Relaxed structures from a DFT study of Hf(N(CH3)2)3N adsorbed on Hf/N-terminated HfN(100)

They can include metastable forms and reference structures, such as a clean host or a free molecule. Learned potentials proposed many of the starting structures, and made any amorphous part.

A slab (C6H18Hf61N64), relaxed in rev-vdW-DF2 with the first 60 atoms held:
149
Lattice="13.205 0 0 -6.2141 11.6514 0 0 0 27.5" pbc="T T F"
N 0.01 0 6
Hf 8.166 0.388 6
N 3.117 0.777 6
Hf 11.273 1.165 6
N 6.224 1.554 6
Hf 1.175 1.942 6
N 9.331 2.33 6
Hf 4.282 2.719 6
N -0.767 3.107 6
Hf 7.389 3.495 6
N 2.34 3.884 6
Hf 10.496 4.272 6
N 5.447 4.661 6
Hf 0.398 5.049 6
N 8.554 5.437 6
Hf 3.505 5.826 6
N -1.544 6.214 6
Hf 6.613 6.603 6
N 1.563 6.991 6
Hf -3.485 7.379 6
N 4.671 7.768 6
Hf -0.378 8.156 6
N 7.778 8.544 6
Hf 2.729 8.933 6
N -2.32 9.321 6
Hf 5.836 9.71 6
N 0.787 10.098 6
Hf -4.262 10.486 6
N 3.894 10.875 6
Hf -1.155 11.263 6
Hf 0.01 0 8.265
N 8.166 0.388 8.265
Hf 3.117 0.777 8.265
N 11.273 1.165 8.265
Hf 6.224 1.554 8.265
N 1.175 1.942 8.265
Hf 9.331 2.33 8.265
N 4.282 2.719 8.265
Hf -0.767 3.107 8.265
N 7.389 3.495 8.265
Hf 2.34 3.884 8.265
N 10.496 4.272 8.265
Hf 5.447 4.661 8.265
N 0.398 5.049 8.265
Hf 8.554 5.437 8.265
N 3.505 5.826 8.265
Hf -1.544 6.214 8.265
N 6.613 6.603 8.265
Hf 1.563 6.991 8.265
N -3.485 7.379 8.265
Hf 4.671 7.768 8.265
N -0.378 8.156 8.265
Hf 7.778 8.544 8.265
N 2.729 8.933 8.265
Hf -2.32 9.321 8.265
N 5.836 9.71 8.265
Hf 0.787 10.098 8.265
N -4.262 10.486 8.265
Hf 3.894 10.875 8.265
N -1.155 11.263 8.265
Hf 8.181 0.352 10.524
Hf 11.258 1.141 10.518
Hf 1.177 1.943 10.523
Hf 4.28 2.718 10.529
Hf 7.387 3.497 10.529
Hf 10.496 4.274 10.523
Hf 0.402 5.056 10.53
Hf 3.511 5.846 10.53
Hf 6.595 6.609 10.529
Hf -3.485 7.377 10.529
Hf -0.363 8.17 10.53
Hf 5.797 9.706 10.524
Hf -4.26 10.485 10.529
Hf -1.141 11.251 10.529
N 3.123 0.773 10.563
N 6.232 1.544 10.575
N 9.328 2.319 10.574
N -0.773 3.097 10.571
N 2.343 3.892 10.561
N 5.445 4.662 10.558
N 8.548 5.441 10.563
N -1.537 6.22 10.561
N 1.572 7.004 10.595
N 4.667 7.772 10.58
N 7.766 8.547 10.575
Hf 2.737 8.946 10.584
N -2.317 9.32 10.558
N 0.792 10.097 10.58
N 3.895 10.876 10.588
N 6.993 11.643 10.574
Hf 0.036 0.007 12.71
Hf 3.116 0.776 12.711
Hf 6.214 1.565 12.712
Hf 9.326 2.356 12.71
Hf -0.759 3.12 12.711
Hf 2.343 3.866 12.711
Hf 5.449 4.646 12.71
Hf 8.554 5.436 12.711
Hf -1.56 6.208 12.711
Hf 7.793 8.54 12.712
Hf -2.333 9.315 12.71
N 8.155 0.412 12.773
N 11.29 1.192 12.792
N 3.503 5.807 12.806
N 6.622 6.595 12.832
Hf 1.529 6.933 12.757
N -0.393 8.145 12.806
N 5.863 9.711 12.773
N -1.165 11.268 12.833
N 1.171 1.94 12.859
N 4.279 2.713 12.867
N 7.39 3.49 12.865
N 10.497 4.267 12.859
N 0.394 5.041 12.864
N -3.489 7.373 12.867
Hf 4.689 7.734 12.874
N 2.726 8.928 12.916
Hf 0.749 10.098 12.874
N -4.267 10.485 12.865
Hf 3.925 10.926 13.075
N 3.812 10.737 15.04
N 4.648 7.682 15.124
N 0.723 10.035 15.124
Hf 2.847 9.128 15.342
H 7.734 0.335 15.373
H 3.49 5.922 15.409
H -0.28 8.184 15.411
H 5.992 9.305 15.376
H 5.262 5.659 15.484
H -1.349 9.62 15.483
H 5.936 0.218 15.577
H 6.738 7.665 15.575
C 4.437 6.37 15.744
C -0.333 9.231 15.744
C 5.833 8.289 15.76
C 0.7 11.367 15.759
H 4.425 6.447 16.848
H -0.26 9.258 16.848
H 5.705 8.358 16.857
H 0.826 11.286 16.856
H 1.636 7.115 17.252
N 2.726 8.925 17.4
H 3.775 10.669 17.915
C 2.049 7.799 18.015
C 3.269 9.824 18.401
H 2.729 7.201 18.658
H 1.203 8.12 18.661
H 4 9.311 19.061
H 2.475 10.228 19.066

A slab (C6H18Hf61N64), relaxed in rev-vdW-DF2 with the first 60 atoms held:
149
Lattice="13.205 0 0 -6.2141 11.6514 0 0 0 27.5" pbc="T T F"
N 0.01 0 6
Hf 8.166 0.388 6
N 3.117 0.777 6
Hf 11.273 1.165 6
N 6.224 1.554 6
Hf 1.175 1.942 6
N 9.331 2.33 6
Hf 4.282 2.719 6
N -0.767 3.107 6
Hf 7.389 3.495 6
N 2.34 3.884 6
Hf 10.496 4.272 6
N 5.447 4.661 6
Hf 0.398 5.049 6
N 8.554 5.437 6
Hf 3.505 5.826 6
N -1.544 6.214 6
Hf 6.613 6.603 6
N 1.563 6.991 6
Hf -3.485 7.379 6
N 4.671 7.768 6
Hf -0.378 8.156 6
N 7.778 8.544 6
Hf 2.729 8.933 6
N -2.32 9.321 6
Hf 5.836 9.71 6
N 0.787 10.098 6
Hf -4.262 10.486 6
N 3.894 10.875 6
Hf -1.155 11.263 6
Hf 0.01 0 8.265
N 8.166 0.388 8.265
Hf 3.117 0.777 8.265
N 11.273 1.165 8.265
Hf 6.224 1.554 8.265
N 1.175 1.942 8.265
Hf 9.331 2.33 8.265
N 4.282 2.719 8.265
Hf -0.767 3.107 8.265
N 7.389 3.495 8.265
Hf 2.34 3.884 8.265
N 10.496 4.272 8.265
Hf 5.447 4.661 8.265
N 0.398 5.049 8.265
Hf 8.554 5.437 8.265
N 3.505 5.826 8.265
Hf -1.544 6.214 8.265
N 6.613 6.603 8.265
Hf 1.563 6.991 8.265
N -3.485 7.379 8.265
Hf 4.671 7.768 8.265
N -0.378 8.156 8.265
Hf 7.778 8.544 8.265
N 2.729 8.933 8.265
Hf -2.32 9.321 8.265
N 5.836 9.71 8.265
Hf 0.787 10.098 8.265
N -4.262 10.486 8.265
Hf 3.894 10.875 8.265
N -1.155 11.263 8.265
Hf 8.153 0.37 10.538
Hf 11.269 1.167 10.524
Hf 1.175 1.943 10.527
Hf 4.287 2.716 10.529
Hf 7.389 3.492 10.528
Hf 10.516 4.302 10.527
Hf 0.37 5.069 10.516
Hf 3.507 5.824 10.533
Hf 6.614 6.6 10.528
Hf -3.446 7.376 10.529
Hf 2.708 8.94 10.523
Hf 5.834 9.709 10.527
Hf -4.248 10.478 10.524
Hf -1.146 11.237 10.55
N 3.123 0.773 10.559
N 6.222 1.544 10.564
N 9.333 2.337 10.579
N -0.767 3.113 10.571
N 2.332 3.888 10.572
N 5.452 4.657 10.559
N 8.564 5.443 10.574
N -1.538 6.223 10.593
N 1.553 6.992 10.571
N 4.664 7.771 10.559
Hf -0.403 8.158 10.573
N 7.789 8.539 10.567
N -2.327 9.321 10.552
N 0.78 10.086 10.601
N 3.888 10.873 10.559
N -6.202 11.649 10.56
Hf 0.007 0.001 12.706
Hf 3.11 0.792 12.706
Hf 6.221 1.562 12.713
Hf 9.328 2.321 12.716
Hf -0.761 3.091 12.712
Hf 2.352 3.876 12.712
Hf 5.444 4.663 12.717
Hf 8.545 5.433 12.711
Hf 1.597 6.971 12.711
Hf 4.68 7.762 12.704
Hf 7.751 8.546 12.709
Hf 3.914 10.876 12.706
N 8.172 0.387 12.849
N 10.497 4.266 12.82
N 0.412 5.028 12.78
N -3.499 7.366 12.776
N 2.745 8.921 12.786
Hf -2.379 9.355 12.804
N -4.294 10.502 12.803
N 11.269 1.171 12.86
N 1.173 1.946 12.861
N 4.285 2.719 12.866
N 7.396 3.495 12.857
N 3.504 5.823 12.87
N 6.62 6.599 12.866
N -0.381 8.178 12.867
N 5.835 9.71 12.866
Hf 0.815 10.094 12.899
N -1.155 11.272 12.857
Hf -1.514 6.201 13.17
N -1.243 6.496 15.088
N -2.709 9.375 15.141
H -4.832 9.123 15.222
N 0.987 9.735 15.186
H -3.846 7.595 15.299
H 2.062 7.887 15.32
H -3.653 11.277 15.309
H -1.865 11.308 15.417
Hf -0.839 8.333 15.509
H 3.086 9.33 15.459
H 6.404 0.02 15.582
C -3.894 8.645 15.611
C 2.085 8.92 15.723
C -2.761 10.735 15.697
H 1.964 11.577 15.654
C 1.03 11.028 15.89
H -3.972 8.679 16.714
H 2.025 8.841 16.826
H -2.849 10.725 16.799
H 0.988 10.907 16.988
H -1.032 6.152 17.641
N -0.862 8.247 17.567
H -0.819 10.337 17.934
C -0.959 7.005 18.325
C -0.816 9.38 18.474
H -0.077 6.864 18.983
H -1.852 7.009 18.985
H 0.088 9.362 19.12
H -1.691 9.384 19.157

A slab (C6H18Hf61N64), relaxed in rev-vdW-DF2 with the first 60 atoms held:
149
Lattice="13.205 0 0 -6.2141 11.6514 0 0 0 27.5" pbc="T T F"
N 0.01 0 6
Hf 8.166 0.388 6
N 3.117 0.777 6
Hf 11.273 1.165 6
N 6.224 1.554 6
Hf 1.175 1.942 6
N 9.331 2.33 6
Hf 4.282 2.719 6
N -0.767 3.107 6
Hf 7.389 3.495 6
N 2.34 3.884 6
Hf 10.496 4.272 6
N 5.447 4.661 6
Hf 0.398 5.049 6
N 8.554 5.437 6
Hf 3.505 5.826 6
N -1.544 6.214 6
Hf 6.613 6.603 6
N 1.563 6.991 6
Hf -3.485 7.379 6
N 4.671 7.768 6
Hf -0.378 8.156 6
N 7.778 8.544 6
Hf 2.729 8.933 6
N -2.32 9.321 6
Hf 5.836 9.71 6
N 0.787 10.098 6
Hf -4.262 10.486 6
N 3.894 10.875 6
Hf -1.155 11.263 6
Hf 0.01 0 8.265
N 8.166 0.388 8.265
Hf 3.117 0.777 8.265
N 11.273 1.165 8.265
Hf 6.224 1.554 8.265
N 1.175 1.942 8.265
Hf 9.331 2.33 8.265
N 4.282 2.719 8.265
Hf -0.767 3.107 8.265
N 7.389 3.495 8.265
Hf 2.34 3.884 8.265
N 10.496 4.272 8.265
Hf 5.447 4.661 8.265
N 0.398 5.049 8.265
Hf 8.554 5.437 8.265
N 3.505 5.826 8.265
Hf -1.544 6.214 8.265
N 6.613 6.603 8.265
Hf 1.563 6.991 8.265
N -3.485 7.379 8.265
Hf 4.671 7.768 8.265
N -0.378 8.156 8.265
Hf 7.778 8.544 8.265
N 2.729 8.933 8.265
Hf -2.32 9.321 8.265
N 5.836 9.71 8.265
Hf 0.787 10.098 8.265
N -4.262 10.486 8.265
Hf 3.894 10.875 8.265
N -1.155 11.263 8.265
Hf 8.17 0.385 10.529
Hf 11.276 1.165 10.521
Hf 1.19 1.965 10.532
Hf 4.282 2.757 10.526
Hf 7.37 3.506 10.514
Hf 10.501 4.269 10.526
Hf 0.428 5.058 10.541
Hf 6.579 6.584 10.524
Hf -3.487 7.381 10.524
Hf -0.361 8.146 10.529
Hf 2.735 8.903 10.53
Hf 5.825 9.685 10.534
Hf -4.262 10.486 10.521
Hf -1.156 11.261 10.526
N 0.012 0 10.568
N 3.122 0.789 10.573
N 6.22 1.559 10.57
N 9.326 2.333 10.568
N -0.758 3.112 10.558
N 2.349 3.887 10.562
N 5.44 4.665 10.602
N 8.548 5.437 10.57
Hf 3.504 5.825 10.637
N -1.537 6.213 10.564
N 1.567 6.99 10.573
N 4.671 7.759 10.564
N 7.769 8.534 10.572
N -2.317 9.318 10.558
N 0.792 10.092 10.552
N 3.895 10.864 10.56
Hf 0.009 -0.001 12.705
Hf 3.122 0.753 12.717
Hf 6.234 1.523 12.705
Hf 9.342 2.323 12.711
Hf -0.781 3.103 12.704
Hf 8.583 5.441 12.705
Hf -1.564 6.205 12.712
Hf 7.798 8.551 12.716
Hf -2.32 9.32 12.706
Hf 0.783 10.115 12.702
Hf 3.894 10.893 12.703
N 1.169 1.917 12.822
N 4.295 2.687 12.761
N 7.418 3.477 12.81
Hf 2.305 3.831 12.849
N 0.379 5.046 12.833
N 6.645 6.605 12.759
Hf 4.703 7.821 12.85
N -0.416 8.174 12.823
N 2.735 8.949 12.797
N 5.852 9.726 12.837
N 8.175 0.39 12.87
N 11.279 1.162 12.859
N 10.495 4.265 12.867
N 3.474 5.845 12.929
Hf 1.476 7.044 12.857
N -3.491 7.379 12.861
N -4.264 10.487 12.855
N -1.158 11.263 12.864
Hf 5.518 4.617 13.067
N 5.171 4.827 15
Hf 3.525 5.81 15.042
H 1.761 9.384 14.988
N 2.377 3.702 15.184
H 0.226 3.831 15.165
N 1.419 7.276 15.154
N 4.818 7.734 15.19
H 3.459 9.365 15.325
H 2.96 1.644 15.355
H 6.577 6.556 15.385
H 6.86 8.353 15.383
H 0.083 8.912 15.412
H 0.885 2.22 15.519
H 4.312 2.854 15.45
H -0.647 6.8 15.483
C 1.158 8.662 15.561
H 5.161 9.791 15.625
C 3.272 2.658 15.725
C 1.044 3.303 15.684
H 0.495 5.447 15.676
C 6.182 7.521 15.71
C 0.378 6.513 15.84
C 4.386 9.011 15.78
H 1.377 8.84 16.633
H 3.2 2.603 16.83
H 0.927 3.489 16.771
H 6.192 7.549 16.818
H 0.378 6.699 16.934
H 4.225 8.932 16.874

A slab (C6H18Hf61N64), relaxed in rev-vdW-DF2 with the first 60 atoms held:
149
Lattice="13.205 0 0 -6.2141 11.6514 0 0 0 27.5" pbc="T T F"
N 0.01 0 6
Hf 8.166 0.388 6
N 3.117 0.777 6
Hf 11.273 1.165 6
N 6.224 1.554 6
Hf 1.175 1.942 6
N 9.331 2.33 6
Hf 4.282 2.719 6
N -0.767 3.107 6
Hf 7.389 3.495 6
N 2.34 3.884 6
Hf 10.496 4.272 6
N 5.447 4.661 6
Hf 0.398 5.049 6
N 8.554 5.437 6
Hf 3.505 5.826 6
N -1.544 6.214 6
Hf 6.613 6.603 6
N 1.563 6.991 6
Hf -3.485 7.379 6
N 4.671 7.768 6
Hf -0.378 8.156 6
N 7.778 8.544 6
Hf 2.729 8.933 6
N -2.32 9.321 6
Hf 5.836 9.71 6
N 0.787 10.098 6
Hf -4.262 10.486 6
N 3.894 10.875 6
Hf -1.155 11.263 6
Hf 0.01 0 8.265
N 8.166 0.388 8.265
Hf 3.117 0.777 8.265
N 11.273 1.165 8.265
Hf 6.224 1.554 8.265
N 1.175 1.942 8.265
Hf 9.331 2.33 8.265
N 4.282 2.719 8.265
Hf -0.767 3.107 8.265
N 7.389 3.495 8.265
Hf 2.34 3.884 8.265
N 10.496 4.272 8.265
Hf 5.447 4.661 8.265
N 0.398 5.049 8.265
Hf 8.554 5.437 8.265
N 3.505 5.826 8.265
Hf -1.544 6.214 8.265
N 6.613 6.603 8.265
Hf 1.563 6.991 8.265
N -3.485 7.379 8.265
Hf 4.671 7.768 8.265
N -0.378 8.156 8.265
Hf 7.778 8.544 8.265
N 2.729 8.933 8.265
Hf -2.32 9.321 8.265
N 5.836 9.71 8.265
Hf 0.787 10.098 8.265
N -4.262 10.486 8.265
Hf 3.894 10.875 8.265
N -1.155 11.263 8.265
Hf 8.175 0.388 10.521
Hf 11.28 1.175 10.531
Hf 1.194 1.966 10.534
Hf 4.274 2.752 10.507
Hf 7.366 3.501 10.537
Hf 10.496 4.269 10.529
Hf 0.438 5.053 10.545
Hf 6.576 6.585 10.543
Hf -3.493 7.37 10.532
Hf -0.371 8.147 10.521
Hf 2.732 8.919 10.539
Hf 5.833 9.703 10.525
Hf -4.269 10.477 10.52
Hf -1.154 11.249 10.518
N 0.018 0.007 10.565
N 3.123 0.776 10.565
N 6.219 1.549 10.563
N 9.324 2.334 10.563
N -0.754 3.121 10.575
N 2.359 3.895 10.645
N 5.429 4.659 10.643
N 8.54 5.433 10.575
Hf 3.501 5.84 10.572
N -1.533 6.209 10.562
N 1.559 7 10.568
N 4.669 7.775 10.568
N 7.763 8.531 10.558
N -2.323 9.311 10.557
N 0.792 10.093 10.558
N 3.899 10.874 10.558
Hf 0.014 0.006 12.707
Hf 3.12 0.739 12.704
Hf 6.236 1.528 12.702
Hf 9.338 2.33 12.714
N 4.318 2.569 12.666
Hf -0.758 3.108 12.722
Hf 8.543 5.429 12.722
Hf -1.577 6.208 12.707
Hf 7.805 8.549 12.706
Hf -2.33 9.307 12.703
Hf 0.781 10.111 12.7
Hf 3.897 10.908 12.702
N 0.407 5.033 12.805
N 3.459 6.017 12.755
N 6.609 6.578 12.801
Hf 1.503 7.011 12.842
Hf 4.713 7.821 12.843
N -0.406 8.167 12.828
N 2.724 8.974 12.832
N 5.858 9.738 12.825
N -1.158 11.247 12.846
N 8.172 0.386 12.863
N 11.284 1.177 12.862
N 1.208 1.957 12.86
N 7.36 3.488 12.868
N 10.497 4.267 12.862
N -3.499 7.365 12.87
N -4.27 10.484 12.859
Hf 2.444 3.87 12.954
Hf 5.365 4.599 12.953
N 3.889 4.306 14.567
N 1.358 6.842 15.156
N 4.929 7.73 15.158
Hf 3.447 6.069 15.304
H 0.619 4.855 15.389
H -0.64 6.12 15.447
H 6.518 6.327 15.386
H 7.033 8.035 15.44
H 1.725 8.929 15.366
H 3.621 9.397 15.374
H 0.021 8.442 15.574
H 5.353 9.772 15.575
C 0.413 5.878 15.735
C 6.219 7.326 15.732
C 1.07 8.146 15.777
C 4.569 9.016 15.781
H 0.457 5.892 16.841
H 6.178 7.32 16.837
H 1.2 8.124 16.877
H 4.471 8.934 16.88
H 4.025 3.671 17.098
N 3.53 5.702 17.334
C 3.845 4.398 17.901
H 3.048 7.66 17.987
C 3.29 6.666 18.392
H 3.016 4.024 18.538
H 4.747 4.445 18.545
H 2.446 6.359 19.045
H 4.175 6.782 19.052
